Relaxed surfaces of ZrV2N (P4/nmm)

Miller indices refer to the conventional cell with roughly a = 3.1 Å, c = 10.5 Å. A slab's termination, or an adsorbate's site, needn't be the most stable one. Unless it was free, the lattice is the bulk crystal's, which may come from another functional.

A (001) slab (8 N, 16 V and 8 Zr atoms), relaxed in r2SCAN:
32
Lattice="4.4993 0 0 0 4.5124 0 0 0 33.764" pbc="T T F"
N 1.125 0 7.512
N 3.374 2.256 7.512
Zr 3.374 0 7.711
Zr 1.125 2.256 7.711
V 1.125 0 9.619
V 3.374 2.256 9.619
V 3.374 0 10.927
V 1.125 2.256 10.927
V 1.125 0 12.363
V 3.374 2.256 12.363
V 3.374 0 13.696
V 1.125 2.256 13.696
Zr 1.125 0 15.682
Zr 3.374 2.256 15.682
N 3.374 0 15.801
N 1.125 2.256 15.801
N 1.125 0 17.963
N 3.374 2.256 17.963
Zr 3.374 0 18.082
Zr 1.125 2.256 18.082
V 1.125 0 20.068
V 3.374 2.256 20.068
V 3.374 0 21.401
V 1.125 2.256 21.401
V 1.125 0 22.837
V 3.374 2.256 22.837
V 3.374 0 24.145
V 1.125 2.256 24.145
Zr 1.125 0 26.053
Zr 3.374 2.256 26.053
N 3.374 0 26.252
N 1.125 2.256 26.252
